Relaxed structures: I4/mmm BaO2(110) on P-6m2 GaSe(0001)

5 cells of BaO2(110) on 7 of GaSe(0001), with [001] along [1-100]; the film is strained by −1.8% and −4.4% in the plane and +1.8% along its normal. The learned potential PET-MAD placed the film on the substrate, for up to three pairs of terminations. DFT then relaxed up to 6 Å on each side of the interface, with the rest of the substrate held and the rest of the film rigid, and the same atoms of each slab alone.

The interface (35 Ba, 56 Ga, 70 O and 56 Se atoms), relaxed in r2SCAN+rVV10:
217
Lattice="0 6.5122 0 -13.1593 -3.2561 0 0 0 61.44" pbc="T T F"
Se -11.28 0.003 6.505
Se -7.521 0.003 6.505
Se -3.761 0.003 6.505
Se -0.001 0.003 6.505
Se -9.4 3.259 6.505
Se -5.641 3.259 6.505
Se -1.881 3.259 6.505
Ga -9.402 -1.083 7.666
Ga -5.642 -1.083 7.666
Ga -11.281 2.173 7.666
Ga -7.522 2.173 7.666
Ga -3.762 2.173 7.666
Ga -0.002 2.173 7.666
Ga -1.882 5.429 7.666
Ga -9.398 -1.086 10.107
Ga -5.639 -1.085 10.107
Ga -11.278 2.171 10.107
Ga -7.519 2.171 10.107
Ga -3.759 2.171 10.107
Ga 0.001 2.171 10.107
Ga -1.879 5.427 10.107
Se -11.279 0 11.268
Se -7.52 0 11.268
Se -3.76 0 11.268
Se 0 0 11.268
Se -9.399 3.256 11.268
Se -5.64 3.256 11.268
Se -1.88 3.256 11.268
Se -11.279 -2.171 14.535
Se -9.399 1.085 14.535
Se -5.64 1.085 14.535
Se -1.88 1.085 14.535
Se -7.52 4.341 14.535
Se -3.76 4.341 14.535
Se 0 4.341 14.535
Ga -11.279 0 15.693
Ga -7.52 0 15.693
Ga -3.76 0 15.693
Ga 0 0 15.693
Ga -9.399 3.256 15.693
Ga -5.64 3.256 15.693
Ga -1.88 3.256 15.693
Ga -11.279 0 18.125
Ga -7.52 0 18.125
Ga -3.76 0 18.125
Ga 0 0 18.125
Ga -9.399 3.256 18.125
Ga -5.64 3.256 18.125
Ga -1.88 3.256 18.125
Se -11.279 -2.171 19.283
Se -9.399 1.085 19.283
Se -5.64 1.085 19.283
Se -1.88 1.085 19.283
Se -7.52 4.341 19.283
Se -3.76 4.341 19.283
Se 0 4.341 19.283
Se -11.279 0 22.55
Se -7.52 0 22.55
Se -3.76 0 22.55
Se 0 0 22.55
Se -9.399 3.256 22.55
Se -5.64 3.256 22.55
Se -1.88 3.256 22.55
Ga -9.399 -1.085 23.707
Ga -5.64 -1.085 23.707
Ga -11.279 2.171 23.707
Ga -7.52 2.171 23.707
Ga -3.76 2.171 23.707
Ga 0 2.171 23.707
Ga -1.88 5.427 23.707
Ga -9.399 -1.085 26.139
Ga -5.64 -1.085 26.139
Ga -11.279 2.171 26.139
Ga -7.52 2.171 26.139
Ga -3.76 2.171 26.139
Ga 0 2.171 26.139
Ga -1.88 5.427 26.139
Se -11.279 0 27.296
Se -7.52 0 27.296
Se -3.76 0 27.296
Se 0 0 27.296
Se -9.399 3.256 27.296
Se -5.64 3.256 27.296
Se -1.88 3.256 27.296
Se -11.279 -2.171 30.563
Se -9.399 1.085 30.563
Se -5.64 1.085 30.563
Se -1.88 1.085 30.563
Se -7.52 4.341 30.563
Se -3.76 4.341 30.563
Se 0 4.341 30.563
Ga -11.28 -0.002 31.723
Ga -7.52 0.003 31.714
Ga -3.76 -0.001 31.721
Ga -9.4 3.257 31.718
Ga -5.639 3.258 31.716
Ga -1.88 3.254 31.722
Ga 0 6.509 31.722
Ga -7.521 0.007 34.144
Ga -5.638 3.262 34.147
Ga -13.158 -3.247 34.156
Ga -11.276 0.005 34.16
Ga -3.763 0.004 34.155
Ga -9.401 3.26 34.152
Ga -1.885 3.264 34.157
Se -11.284 -2.17 35.327
Se -9.398 1.089 35.325
Se -5.642 1.09 35.319
Se -1.877 1.087 35.319
Se -7.519 4.348 35.314
Se -3.759 4.343 35.328
Se -0.003 4.344 35.316
O -12.957 -3.069 38.56
O -10.296 -1.261 38.612
O -5.072 -1.255 38.582
Ba -12.95 -0.549 38.599
Ba -7.685 -0.514 38.6
Ba -2.421 -0.543 38.603
O -10.339 0.198 38.619
O -5.037 0.203 38.649
O -7.681 2.007 38.557
Ba -10.318 2.725 38.603
Ba -5.055 2.734 38.602
O -2.405 3.447 38.58
O -12.942 1.987 38.673
O -2.439 1.989 38.651
O -7.691 3.462 38.676
O -12.945 -1.266 41.286
O -7.683 -1.26 41.305
Ba -10.317 -0.532 41.296
Ba -5.054 -0.531 41.297
O -12.953 0.195 41.303
O -7.689 0.202 41.285
O -2.42 0.196 41.3
O -10.31 1.993 41.297
O -5.056 1.995 41.299
Ba -12.949 2.721 41.3
Ba -7.685 2.727 41.3
Ba -2.421 2.722 41.297
O -10.324 3.454 41.295
O -5.051 3.456 41.292
O -2.424 5.247 41.292
O -12.973 -3.055 44.031
O -10.296 -1.268 44.027
Ba -12.949 -0.532 44.029
Ba -7.685 -0.532 44.029
Ba -2.421 -0.532 44.029
O -10.341 0.201 44.031
O -5.077 0.201 44.031
O -12.928 1.988 44.027
O -7.664 1.988 44.027
O -2.401 1.988 44.027
Ba -10.317 2.724 44.029
Ba -5.053 2.724 44.029
O -7.709 3.457 44.031
O -2.445 3.457 44.031
O -5.032 5.244 44.027
O -12.928 -1.268 46.756
O -7.664 -1.268 46.756
Ba -10.317 -0.532 46.758
Ba -5.053 -0.532 46.758
O -12.973 0.201 46.759
O -7.709 0.201 46.759
O -2.445 0.201 46.759
O -10.296 1.988 46.756
O -5.032 1.988 46.756
Ba -12.949 2.724 46.758
Ba -7.685 2.724 46.758
Ba -2.421 2.724 46.758
O -10.341 3.457 46.759
O -5.077 3.457 46.759
O -2.401 5.244 46.756
O -12.973 -3.055 49.488
O -10.296 -1.268 49.485
Ba -12.949 -0.532 49.487
Ba -7.685 -0.532 49.487
Ba -2.421 -0.532 49.487
O -10.341 0.201 49.488
O -5.077 0.201 49.488
O -12.928 1.988 49.485
O -7.664 1.988 49.485
O -2.401 1.988 49.485
Ba -10.317 2.724 49.487
Ba -5.053 2.724 49.487
O -7.709 3.457 49.488
O -2.445 3.457 49.488
O -5.032 5.244 49.485
O -12.956 -1.268 52.235
O -7.692 -1.268 52.235
Ba -10.323 -0.536 52.212
Ba -5.06 -0.536 52.212
O -12.957 0.198 52.236
O -7.693 0.198 52.236
O -2.429 0.198 52.236
O -10.324 1.988 52.235
O -5.06 1.988 52.235
Ba -12.955 2.72 52.212
Ba -7.692 2.72 52.212
Ba -2.428 2.72 52.212
O -10.325 3.454 52.236
O -5.061 3.454 52.236
O -2.428 5.244 52.235
O -12.958 -3.062 54.889
O -10.327 -1.269 54.892
Ba -12.957 -0.537 54.905
Ba -7.694 -0.537 54.905
Ba -2.43 -0.537 54.905
O -10.326 0.194 54.889
O -5.063 0.194 54.889
O -12.959 1.987 54.892
O -7.695 1.987 54.892
O -2.432 1.987 54.892
Ba -10.326 2.719 54.905
Ba -5.062 2.719 54.905
O -7.695 3.45 54.889
O -2.431 3.45 54.889
O -5.064 5.243 54.892

The strained slab of I4/mmm BaO2(110) alone (35 Ba and 70 O atoms), relaxed in r2SCAN+rVV10:
105
Lattice="0 6.5122 0 -13.1593 -3.2561 0 0 0 30.24" pbc="T T F"
O -12.95 -3.056 6.974
O -10.318 -1.266 6.972
Ba -12.949 -0.533 6.985
Ba -7.685 -0.533 6.985
Ba -2.422 -0.533 6.985
O -10.318 0.2 6.976
O -5.054 0.2 6.974
O -12.95 1.99 6.973
O -7.686 1.99 6.973
O -2.422 1.99 6.975
Ba -10.317 2.724 6.984
Ba -5.054 2.723 6.985
O -7.686 3.456 6.975
O -2.423 3.456 6.974
O -5.054 5.246 6.974
O -12.946 -1.264 9.659
O -7.683 -1.264 9.659
Ba -10.316 -0.532 9.661
Ba -5.052 -0.533 9.661
O -12.95 0.198 9.656
O -7.686 0.198 9.656
O -2.422 0.198 9.658
O -10.314 1.993 9.66
O -5.051 1.992 9.658
Ba -12.948 2.724 9.66
Ba -7.684 2.724 9.66
Ba -2.42 2.723 9.661
O -10.318 3.455 9.655
O -5.054 3.454 9.657
O -2.419 5.249 9.658
O -12.968 -3.054 12.394
O -10.291 -1.267 12.39
Ba -12.944 -0.531 12.392
Ba -7.68 -0.531 12.392
Ba -2.417 -0.531 12.392
O -10.336 0.202 12.394
O -5.073 0.202 12.394
O -12.923 1.989 12.39
O -7.659 1.989 12.39
O -2.396 1.989 12.39
Ba -10.312 2.725 12.392
Ba -5.048 2.725 12.392
O -7.704 3.458 12.394
O -2.441 3.458 12.394
O -5.028 5.245 12.39
O -12.923 -1.267 15.119
O -7.659 -1.267 15.119
Ba -10.312 -0.531 15.121
Ba -5.048 -0.531 15.121
O -12.968 0.202 15.123
O -7.704 0.202 15.123
O -2.441 0.202 15.123
O -10.291 1.989 15.119
O -5.028 1.989 15.119
Ba -12.944 2.725 15.121
Ba -7.68 2.725 15.121
Ba -2.417 2.725 15.121
O -10.336 3.458 15.123
O -5.073 3.458 15.123
O -2.396 5.245 15.119
O -10.291 -1.267 17.848
Ba -12.944 -0.531 17.85
Ba -7.68 -0.531 17.85
Ba -2.417 -0.531 17.85
O -12.923 1.989 17.848
O -7.659 1.989 17.848
O -2.396 1.989 17.848
Ba -10.312 2.725 17.85
Ba -5.048 2.725 17.85
O -5.028 5.245 17.848
O -12.968 -3.054 17.852
O -10.336 0.202 17.852
O -5.073 0.202 17.852
O -7.704 3.458 17.852
O -2.441 3.458 17.852
O -12.951 -1.267 20.599
O -7.687 -1.267 20.599
Ba -10.319 -0.535 20.575
Ba -5.055 -0.535 20.575
O -12.952 0.199 20.6
O -7.688 0.199 20.6
O -2.424 0.199 20.6
O -10.319 1.989 20.599
O -5.055 1.989 20.599
Ba -12.95 2.721 20.575
Ba -7.687 2.721 20.575
Ba -2.423 2.721 20.575
O -10.32 3.455 20.6
O -5.056 3.455 20.6
O -2.424 5.245 20.599
O -12.954 -3.061 23.252
O -10.322 -1.268 23.255
Ba -12.953 -0.536 23.268
Ba -7.689 -0.536 23.268
Ba -2.425 -0.536 23.268
O -10.322 0.195 23.252
O -5.058 0.195 23.252
O -12.954 1.988 23.255
O -7.691 1.988 23.255
O -2.427 1.988 23.255
Ba -10.321 2.72 23.268
Ba -5.057 2.72 23.268
O -7.69 3.451 23.252
O -2.426 3.451 23.252
O -5.059 5.244 23.255

The interface (35 Ba, 56 Ga, 70 O and 56 Se atoms), relaxed in r2SCAN+rVV10:
217
Lattice="0 6.5122 0 -13.1593 -3.2561 0 0 0 64" pbc="T T F"
Se -11.281 -2.167 7.771
Se -9.401 1.089 7.771
Se -5.641 1.089 7.771
Se -1.881 1.089 7.771
Se -7.521 4.345 7.771
Se -3.761 4.345 7.771
Se -0.001 4.345 7.771
Ga -11.282 0.003 8.933
Ga -7.522 0.003 8.933
Ga -3.762 0.003 8.933
Ga -0.002 0.003 8.933
Ga -9.402 3.259 8.933
Ga -5.642 3.259 8.933
Ga -1.882 3.259 8.933
Ga -11.278 0 11.374
Ga -7.519 0 11.374
Ga -3.759 0 11.374
Ga 0.001 0 11.374
Ga -9.399 3.256 11.374
Ga -5.639 3.256 11.374
Ga -1.879 3.256 11.374
Se -11.279 -2.171 12.534
Se -9.399 1.085 12.534
Se -5.64 1.085 12.534
Se -1.88 1.085 12.534
Se -7.52 4.341 12.534
Se -3.76 4.341 12.534
Se 0 4.341 12.534
Se -11.279 0 15.801
Se -7.52 0 15.801
Se -3.76 0 15.801
Se 0 0 15.801
Se -9.399 3.256 15.801
Se -5.64 3.256 15.801
Se -1.88 3.256 15.801
Ga -9.399 -1.085 16.959
Ga -5.64 -1.085 16.959
Ga -11.279 2.171 16.959
Ga -7.52 2.171 16.959
Ga -3.76 2.171 16.959
Ga 0 2.171 16.959
Ga -1.88 5.427 16.959
Ga -9.399 -1.085 19.39
Ga -5.64 -1.085 19.39
Ga -11.279 2.171 19.39
Ga -7.52 2.171 19.39
Ga -3.76 2.171 19.39
Ga 0 2.171 19.39
Ga -1.88 5.427 19.39
Se -11.279 0 20.547
Se -7.52 0 20.547
Se -3.76 0 20.547
Se 0 0 20.547
Se -9.399 3.256 20.547
Se -5.64 3.256 20.547
Se -1.88 3.256 20.547
Se -11.279 -2.171 23.814
Se -9.399 1.085 23.814
Se -5.64 1.085 23.814
Se -1.88 1.085 23.814
Se -7.52 4.341 23.814
Se -3.76 4.341 23.814
Se 0 4.341 23.814
Ga -11.279 0 24.972
Ga -7.52 0 24.972
Ga -3.76 0 24.972
Ga 0 0 24.972
Ga -9.399 3.256 24.972
Ga -5.64 3.256 24.972
Ga -1.88 3.256 24.972
Ga -11.279 0 27.404
Ga -7.52 0 27.404
Ga -3.76 0 27.404
Ga 0 0 27.404
Ga -9.399 3.256 27.404
Ga -5.64 3.256 27.404
Ga -1.88 3.256 27.404
Se -11.279 -2.171 28.562
Se -9.399 1.085 28.562
Se -5.64 1.085 28.562
Se -1.88 1.085 28.562
Se -7.52 4.341 28.562
Se -3.76 4.341 28.562
Se 0 4.341 28.562
Se -11.279 0 31.829
Se -7.52 0 31.829
Se -3.76 0 31.829
Se 0 0 31.829
Se -9.399 3.256 31.829
Se -5.64 3.256 31.829
Se -1.88 3.256 31.829
Ga -13.158 -1.082 32.978
Ga -9.398 -1.087 32.991
Ga -5.641 -1.087 32.99
Ga -11.277 2.172 32.985
Ga -7.52 2.168 32.992
Ga -3.763 2.172 32.984
Ga -1.881 5.431 32.977
Ga -13.152 -1.092 35.407
Ga -9.393 -1.091 35.428
Ga -5.646 -1.091 35.427
Ga -11.267 2.163 35.418
Ga -7.52 2.167 35.429
Ga -3.771 2.164 35.417
Ga -1.885 5.421 35.406
Se -11.278 -0.009 36.587
Se -7.519 -0.007 36.601
Se -3.76 -0.009 36.584
Se -9.395 3.248 36.6
Se -5.644 3.248 36.6
Se -1.878 3.248 36.563
Se 0 6.503 36.565
O -10.085 -1.305 39.841
O -7.471 1.943 39.805
O -4.856 5.209 39.85
Ba -12.732 -2.018 39.906
O -12.744 0.504 39.906
O -2.198 0.504 39.902
Ba -10.099 1.22 39.889
Ba -4.84 1.222 39.892
O -12.721 1.963 39.905
O -2.216 1.964 39.91
Ba -7.47 4.466 39.876
Ba -2.207 4.495 39.907
O -7.469 0.494 39.992
O -10.115 3.753 39.961
O -4.823 3.753 39.954
O -12.733 -2.748 42.597
Ba -10.098 -2.019 42.589
O -12.731 -1.286 42.589
O -7.471 -1.292 42.593
O -10.103 0.505 42.579
O -4.831 0.505 42.579
Ba -12.731 1.24 42.588
Ba -7.469 1.236 42.593
Ba -2.206 1.241 42.589
O -10.099 1.966 42.59
O -4.843 1.967 42.593
O -7.467 3.759 42.563
O -2.201 3.765 42.597
Ba -4.84 4.494 42.588
O -2.209 5.226 42.591
Ba -12.732 -2.017 45.32
O -10.124 -1.284 45.322
O -12.711 0.503 45.319
O -7.447 0.503 45.319
O -2.184 0.503 45.319
Ba -10.1 1.239 45.32
Ba -4.837 1.239 45.32
O -12.756 1.972 45.322
O -7.492 1.972 45.322
O -2.229 1.972 45.322
O -10.079 3.759 45.319
O -4.816 3.759 45.319
Ba -7.468 4.495 45.32
Ba -2.205 4.495 45.32
O -4.861 5.228 45.322
O -12.711 -2.753 48.047
Ba -10.1 -2.017 48.049
O -10.079 0.503 48.047
O -4.816 0.503 48.047
Ba -12.732 1.239 48.049
Ba -7.468 1.239 48.049
Ba -2.205 1.239 48.049
O -7.447 3.759 48.047
O -2.184 3.759 48.047
Ba -4.837 4.495 48.049
O -12.756 -1.284 48.051
O -7.492 -1.284 48.051
O -10.124 1.972 48.051
O -4.861 1.972 48.051
O -2.229 5.228 48.051
Ba -12.732 -2.017 50.778
O -10.124 -1.284 50.78
O -12.711 0.503 50.776
O -7.447 0.503 50.776
O -2.184 0.503 50.776
Ba -10.1 1.239 50.778
Ba -4.837 1.239 50.778
O -12.756 1.972 50.78
O -7.492 1.972 50.78
O -2.229 1.972 50.78
O -10.079 3.759 50.776
O -4.816 3.759 50.776
Ba -7.468 4.495 50.778
Ba -2.205 4.495 50.778
O -4.861 5.228 50.78
O -12.739 -2.753 53.526
Ba -10.107 -2.021 53.503
O -12.74 -1.287 53.528
O -7.476 -1.287 53.528
O -10.107 0.503 53.526
O -4.843 0.503 53.526
Ba -12.739 1.235 53.503
Ba -7.475 1.235 53.503
Ba -2.211 1.235 53.503
O -10.108 1.969 53.528
O -4.844 1.969 53.528
O -7.475 3.759 53.526
O -2.212 3.759 53.526
Ba -4.843 4.491 53.503
O -2.212 5.225 53.528
Ba -12.741 -2.022 56.196
O -10.11 -1.291 56.18
O -12.742 0.502 56.183
O -7.479 0.502 56.183
O -2.215 0.502 56.183
Ba -10.109 1.234 56.196
Ba -4.845 1.234 56.196
O -12.742 1.965 56.18
O -7.478 1.965 56.18
O -2.214 1.965 56.18
O -10.111 3.758 56.183
O -4.847 3.758 56.183
Ba -7.477 4.49 56.196
Ba -2.213 4.49 56.196
O -4.846 5.221 56.18
